Relaxed point defects in Cr2AlC (P63/mmc)

Each is one defect in a periodic cell, named by the atoms that it adds and removes. Nearby atoms may have rearranged, and its site needn't be the most stable one. Unless it was free, the lattice is the bulk crystal's, which may come from another functional.

One Al vacancy (Al23C24Cr48), relaxed in LDA:
95
Lattice="-8.37 -4.8324 0 8.37 -4.8324 0 0 0 12.4769" pbc="T T T"
Cr 0 -8.054 1.047
Cr -2.792 -8.05 1.057
Cr 2.792 -8.05 1.057
Cr -4.189 -5.635 1.054
Cr -1.399 -5.638 1.057
Cr 1.399 -5.638 1.057
Cr 4.189 -5.635 1.054
Cr -2.79 -3.222 1.055
Cr 0 -3.226 1.054
Cr 2.79 -3.222 1.055
Cr -1.393 -0.809 1.057
Cr 1.393 -0.809 1.057
Al -1.392 -8.857 3.119
Al 1.392 -8.857 3.119
Al -2.794 -6.441 3.119
Al 0 -6.447 3.119
Al 2.794 -6.441 3.119
Al -4.185 -4.027 3.119
Al -1.395 -4.027 3.119
Al 1.395 -4.027 3.119
Al 4.185 -4.027 3.119
Al -2.79 -1.61 3.119
Al 0 -1.615 3.119
Al 2.79 -1.61 3.119
Cr -2.792 -8.05 5.181
Cr 0 -8.054 5.192
Cr 2.792 -8.05 5.181
Cr -4.189 -5.635 5.185
Cr -1.399 -5.638 5.181
Cr 1.399 -5.638 5.181
Cr 4.189 -5.635 5.185
Cr -2.79 -3.222 5.184
Cr 0 -3.226 5.185
Cr 2.79 -3.222 5.184
Cr -1.393 -0.809 5.181
Cr 1.393 -0.809 5.181
C 0 -9.663 6.243
C -4.186 -7.247 6.243
C -1.394 -7.249 6.243
C 1.394 -7.249 6.243
C 4.186 -7.247 6.243
C -5.583 -4.83 6.243
C -2.792 -4.832 6.243
C 0 -4.836 6.243
C 2.792 -4.832 6.243
C 5.583 -4.83 6.243
C -1.394 -2.418 6.243
C 1.394 -2.418 6.243
Cr -2.781 -6.448 7.297
Cr 0 -6.421 7.282
Cr 2.781 -6.448 7.297
Cr -6.956 -4.038 7.282
Cr -4.183 -4.026 7.299
Cr -1.397 -4.026 7.299
Cr 1.397 -4.026 7.299
Cr 4.183 -4.026 7.299
Cr 6.956 -4.038 7.282
Cr -2.79 -1.613 7.299
Cr 0 -1.6 7.297
Cr 2.79 -1.613 7.299
Al -2.708 -8.048 9.358
Al 2.708 -8.048 9.358
Al -1.359 -5.712 9.358
Al 1.359 -5.712 9.358
Al -7.021 -5.57 9.358
Al -4.181 -5.64 9.358
Al 4.181 -5.64 9.358
Al 7.021 -5.57 9.358
Al -2.79 -3.222 9.358
Al 0 -3.217 9.358
Al 2.79 -3.222 9.358
Cr -2.781 -6.448 11.418
Cr 0 -6.421 11.433
Cr 2.781 -6.448 11.418
Cr -6.956 -4.038 11.433
Cr -4.183 -4.026 11.416
Cr -1.397 -4.026 11.416
Cr 1.397 -4.026 11.416
Cr 4.183 -4.026 11.416
Cr 6.956 -4.038 11.433
Cr -2.79 -1.613 11.416
Cr 0 -1.6 11.418
Cr 2.79 -1.613 11.416
C 0 -9.663 12.472
C -4.186 -7.247 12.472
C -1.394 -7.249 12.472
C 1.394 -7.249 12.472
C 4.186 -7.247 12.472
C -5.583 -4.83 12.473
C -2.792 -4.832 12.472
C 0 -4.836 12.473
C 2.792 -4.832 12.472
C 5.583 -4.83 12.473
C -1.394 -2.418 12.472
C 1.394 -2.418 12.472
